Relaxed structures from a DFT study of Mo(CO)(NO) adsorbed on Mo(321)

They can include metastable forms and reference structures, such as a clean host or a free molecule. Learned potentials proposed many of the starting structures, and made any amorphous part.

A slab (CMo67NO2), relaxed in rev-vdW-DF2 with the first 30 atoms held:
71
Lattice="9.9571 0 0 -1.9914 11.1768 0 0 0 22.5" pbc="T T F"
Mo 0 0 6
Mo 7.966 1.863 6
Mo 5.974 3.726 6
Mo 3.983 5.588 6
Mo 1.991 7.451 6
Mo 0 9.314 6
Mo 2.987 0.532 6.841
Mo 0.996 2.395 6.841
Mo 8.961 4.258 6.841
Mo 6.97 6.121 6.841
Mo 4.978 7.983 6.841
Mo 2.987 9.846 6.841
Mo 5.974 1.065 7.683
Mo 3.983 2.927 7.683
Mo 1.991 4.79 7.683
Mo 0 6.653 7.683
Mo 7.966 8.516 7.683
Mo 5.974 10.379 7.683
Mo 8.961 1.597 8.525
Mo 6.97 3.46 8.525
Mo 4.978 5.322 8.525
Mo 2.987 7.185 8.525
Mo 0.996 9.048 8.525
Mo -0.996 10.911 8.525
Mo 3.983 0.266 9.366
Mo 1.991 2.129 9.366
Mo 0 3.992 9.366
Mo 7.966 5.854 9.366
Mo 5.974 7.717 9.366
Mo 3.983 9.58 9.366
Mo 6.977 0.803 10.234
Mo 5.006 2.649 10.213
Mo 2.989 4.529 10.184
Mo 1.019 6.382 10.22
Mo -0.978 8.251 10.211
Mo 6.991 10.11 10.21
Mo 0.033 1.304 11.067
Mo 8.005 3.178 11.087
Mo 6.013 5.032 11.07
Mo 4.014 6.88 11.07
Mo 2.039 8.752 11.06
Mo 0.04 10.621 11.064
Mo 2.992 1.844 11.868
Mo 1.003 3.724 11.897
Mo -0.943 5.602 11.894
Mo 7.018 7.443 11.902
Mo 5.018 9.275 11.895
Mo 3.009 11.175 11.938
Mo 4.013 4.192 12.676
Mo 8.016 0.483 12.753
Mo 2.047 6.119 12.793
Mo 0.026 8.002 12.757
Mo 7.984 9.838 12.764
Mo 6.075 2.34 12.92
Mo 0.997 1.072 13.49
Mo 9.005 2.975 13.487
Mo 6.962 4.854 13.535
Mo 2.991 8.615 13.489
Mo 0.96 10.373 13.468
Mo 4.901 6.689 13.608
Mo -0.092 5.395 14.235
Mo 7.94 7.156 14.247
Mo 5.934 9.022 14.24
Mo 3.813 1.656 14.322
Mo 2.015 3.442 14.273
Mo 4.029 10.858 14.289
C 3.427 5.445 14.587
N 5.741 2.186 15.044
Mo 4.967 4.073 15.008
O 2.106 5.486 15.053
O 5.351 0.986 15.748

A slab (CMo67NO2), relaxed in rev-vdW-DF2 with the first 30 atoms held:
71
Lattice="9.9571 0 0 -1.9914 11.1768 0 0 0 22.5" pbc="T T F"
Mo 0 0 6
Mo 7.966 1.863 6
Mo 5.974 3.726 6
Mo 3.983 5.588 6
Mo 1.991 7.451 6
Mo 0 9.314 6
Mo 2.987 0.532 6.841
Mo 0.996 2.395 6.841
Mo 8.961 4.258 6.841
Mo 6.97 6.121 6.841
Mo 4.978 7.983 6.841
Mo 2.987 9.846 6.841
Mo 5.974 1.065 7.683
Mo 3.983 2.927 7.683
Mo 1.991 4.79 7.683
Mo 0 6.653 7.683
Mo 7.966 8.516 7.683
Mo 5.974 10.379 7.683
Mo 8.961 1.597 8.525
Mo 6.97 3.46 8.525
Mo 4.978 5.322 8.525
Mo 2.987 7.185 8.525
Mo 0.996 9.048 8.525
Mo -0.996 10.911 8.525
Mo 3.983 0.266 9.366
Mo 1.991 2.129 9.366
Mo 0 3.992 9.366
Mo 7.966 5.854 9.366
Mo 5.974 7.717 9.366
Mo 3.983 9.58 9.366
Mo 6.993 0.794 10.229
Mo 5.002 2.665 10.225
Mo 3.008 4.512 10.224
Mo 1 6.376 10.182
Mo -0.988 8.252 10.216
Mo 6.99 10.123 10.22
Mo 2 8.77 11.017
Mo 0.043 1.323 11.076
Mo 8.013 3.161 11.085
Mo 6.009 5.033 11.078
Mo 4.034 6.898 11.052
Mo 0.042 10.632 11.063
Mo 3.04 1.845 11.904
Mo 1.028 3.727 11.937
Mo -0.983 5.581 11.85
Mo 7.019 7.455 11.889
Mo 5.027 9.297 11.895
Mo 3.02 11.174 11.9
Mo 1.997 6.141 12.697
Mo -0.001 7.944 12.743
Mo 7.98 0.478 12.808
Mo 6.006 2.361 12.794
Mo 8.007 9.858 12.769
Mo 4.017 4.242 12.864
Mo 2.907 8.562 13.422
Mo 0.982 1.091 13.495
Mo 8.976 2.967 13.493
Mo 7.004 4.804 13.477
Mo 5.005 6.63 13.541
Mo 0.968 10.421 13.48
Mo 7.943 7.186 14.221
Mo 3.994 1.525 14.268
Mo 2.061 3.395 14.331
Mo 5.931 8.961 14.269
Mo 3.944 10.856 14.305
Mo 0.026 5.328 14.384
Mo 2.892 6.199 15.056
C 4.002 7.905 15.241
N 1.605 4.802 15.754
O 4.466 9.016 15.828
O 0.343 5.084 16.331

A slab (CMo67NO2), relaxed in rev-vdW-DF2 with the first 30 atoms held:
71
Lattice="9.9571 0 0 -1.9914 11.1768 0 0 0 22.5" pbc="T T F"
Mo 0 0 6
Mo 7.966 1.863 6
Mo 5.974 3.726 6
Mo 3.983 5.588 6
Mo 1.991 7.451 6
Mo 0 9.314 6
Mo 2.987 0.532 6.841
Mo 0.996 2.395 6.841
Mo 8.961 4.258 6.841
Mo 6.97 6.121 6.841
Mo 4.978 7.983 6.841
Mo 2.987 9.846 6.841
Mo 5.974 1.065 7.683
Mo 3.983 2.927 7.683
Mo 1.991 4.79 7.683
Mo 0 6.653 7.683
Mo 7.966 8.516 7.683
Mo 5.974 10.379 7.683
Mo 8.961 1.597 8.525
Mo 6.97 3.46 8.525
Mo 4.978 5.322 8.525
Mo 2.987 7.185 8.525
Mo 0.996 9.048 8.525
Mo -0.996 10.911 8.525
Mo 3.983 0.266 9.366
Mo 1.991 2.129 9.366
Mo 0 3.992 9.366
Mo 7.966 5.854 9.366
Mo 5.974 7.717 9.366
Mo 3.983 9.58 9.366
Mo 6.984 0.785 10.208
Mo 5.001 2.65 10.202
Mo 2.991 4.53 10.187
Mo 1.02 6.384 10.231
Mo -0.975 8.246 10.216
Mo 6.986 10.104 10.217
Mo 0.023 1.303 11.063
Mo 8.014 3.178 11.079
Mo 6.011 5.056 11.067
Mo 4.018 6.884 11.079
Mo 2.037 8.757 11.076
Mo 0.038 10.615 11.068
Mo 2.97 1.824 11.816
Mo 5.006 0.003 11.932
Mo 1.015 3.715 11.903
Mo -0.944 5.596 11.903
Mo 7.015 7.437 11.913
Mo 4.995 9.292 11.929
Mo 6.039 2.37 12.723
Mo 4.014 4.189 12.67
Mo 7.98 0.528 12.765
Mo 2.054 6.139 12.808
Mo 0.027 8.001 12.767
Mo 7.972 9.839 12.763
Mo 0.999 1.056 13.484
Mo 8.988 2.956 13.497
Mo 6.939 4.788 13.543
Mo 2.989 8.603 13.493
Mo 0.972 10.39 13.496
Mo 4.915 6.635 13.633
Mo 2.052 3.458 14.238
Mo -0.098 5.388 14.229
Mo 7.931 7.155 14.243
Mo 5.922 9.05 14.24
Mo 3.901 1.626 14.274
Mo 4.064 10.965 14.391
C 3.46 5.372 14.622
Mo 4.992 3.955 15.064
O 2.132 5.445 15.072
N 5.202 2.052 15.718
O 6.012 1.003 16.013

A slab (CMo67NO2), relaxed in rev-vdW-DF2 with the first 30 atoms held:
71
Lattice="9.9571 0 0 -1.9914 11.1768 0 0 0 22.5" pbc="T T F"
Mo 0 0 6
Mo 7.966 1.863 6
Mo 5.974 3.726 6
Mo 3.983 5.588 6
Mo 1.991 7.451 6
Mo 0 9.314 6
Mo 2.987 0.532 6.841
Mo 0.996 2.395 6.841
Mo 8.961 4.258 6.841
Mo 6.97 6.121 6.841
Mo 4.978 7.983 6.841
Mo 2.987 9.846 6.841
Mo 5.974 1.065 7.683
Mo 3.983 2.927 7.683
Mo 1.991 4.79 7.683
Mo 0 6.653 7.683
Mo 7.966 8.516 7.683
Mo 5.974 10.379 7.683
Mo 8.961 1.597 8.525
Mo 6.97 3.46 8.525
Mo 4.978 5.322 8.525
Mo 2.987 7.185 8.525
Mo 0.996 9.048 8.525
Mo -0.996 10.911 8.525
Mo 3.983 0.266 9.366
Mo 1.991 2.129 9.366
Mo 0 3.992 9.366
Mo 7.966 5.854 9.366
Mo 5.974 7.717 9.366
Mo 3.983 9.58 9.366
Mo 6.988 0.795 10.212
Mo 4.989 2.648 10.223
Mo 3.002 4.525 10.206
Mo 1.013 6.388 10.213
Mo -0.982 8.264 10.187
Mo 6.982 10.118 10.223
Mo 0.042 1.31 11.071
Mo 8.006 3.164 11.062
Mo 5.999 5.032 11.053
Mo 4.022 6.897 11.066
Mo 2.028 8.782 11.085
Mo 0.03 10.629 11.05
Mo 8.948 5.571 11.825
Mo 2.978 1.862 11.899
Mo 1.018 3.72 11.909
Mo 6.996 7.447 11.892
Mo 5.042 9.314 11.887
Mo 3.006 11.159 11.955
Mo 5.984 2.385 12.733
Mo 0 7.954 12.713
Mo 7.973 0.537 12.797
Mo 3.979 4.217 12.772
Mo 2.034 6.094 12.765
Mo 8.002 9.86 12.755
Mo 1.023 1.128 13.489
Mo 8.945 2.955 13.481
Mo 6.921 4.801 13.463
Mo 5.01 6.669 13.489
Mo 3.074 8.479 13.535
Mo 0.972 10.412 13.618
Mo -0.159 5.304 14.208
Mo 5.996 9.027 14.224
Mo 8.009 7.188 14.265
Mo 3.999 10.868 14.338
Mo 3.999 1.657 14.351
Mo 2.078 3.533 14.377
N 1.904 9.396 15.019
Mo 1.005 7.649 15.055
C 1.568 5.715 15.418
O 5.167 0.922 15.641
O 2.298 4.839 16.002

A slab (CMo67NO2), relaxed in rev-vdW-DF2 with the first 30 atoms held:
71
Lattice="9.9571 0 0 -1.9914 11.1768 0 0 0 22.5" pbc="T T F"
Mo 0 0 6
Mo 7.966 1.863 6
Mo 5.974 3.726 6
Mo 3.983 5.588 6
Mo 1.991 7.451 6
Mo 0 9.314 6
Mo 2.987 0.532 6.841
Mo 0.996 2.395 6.841
Mo 8.961 4.258 6.841
Mo 6.97 6.121 6.841
Mo 4.978 7.983 6.841
Mo 2.987 9.846 6.841
Mo 5.974 1.065 7.683
Mo 3.983 2.927 7.683
Mo 1.991 4.79 7.683
Mo 0 6.653 7.683
Mo 7.966 8.516 7.683
Mo 5.974 10.379 7.683
Mo 8.961 1.597 8.525
Mo 6.97 3.46 8.525
Mo 4.978 5.322 8.525
Mo 2.987 7.185 8.525
Mo 0.996 9.048 8.525
Mo -0.996 10.911 8.525
Mo 3.983 0.266 9.366
Mo 1.991 2.129 9.366
Mo 0 3.992 9.366
Mo 7.966 5.854 9.366
Mo 5.974 7.717 9.366
Mo 3.983 9.58 9.366
Mo 6.986 0.793 10.225
Mo 4.999 2.666 10.227
Mo 3.006 4.517 10.226
Mo 0.998 6.375 10.178
Mo -0.985 8.252 10.219
Mo 6.988 10.115 10.217
Mo 4.03 6.903 11.042
Mo 2.008 8.77 11.028
Mo 0.038 1.311 11.068
Mo 8.005 3.161 11.085
Mo 6.013 5.032 11.083
Mo 0.042 10.631 11.062
Mo 5.003 -0.001 11.909
Mo 3.024 1.861 11.917
Mo 1.021 3.718 11.94
Mo -0.969 5.579 11.876
Mo 7.042 7.449 11.889
Mo 5.024 9.296 11.896
Mo 1.99 6.128 12.695
Mo 0.012 7.966 12.742
Mo 7.962 0.471 12.795
Mo 5.989 2.362 12.793
Mo 7.996 9.846 12.773
Mo 4.022 4.252 12.865
Mo 2.92 8.549 13.445
Mo 0.948 1.055 13.486
Mo 8.945 2.934 13.462
Mo 7.013 4.797 13.493
Mo 5.038 6.658 13.515
Mo 0.96 10.421 13.478
Mo 8.01 7.143 14.224
Mo 3.928 1.574 14.255
Mo 1.956 3.359 14.339
Mo 5.918 8.963 14.272
Mo 3.934 10.859 14.289
Mo 0.035 5.358 14.376
Mo 2.966 6.141 15.035
C 4.031 7.849 15.28
N 1.527 5.179 15.901
O 4.463 8.966 15.851
O 0.771 4.025 15.983
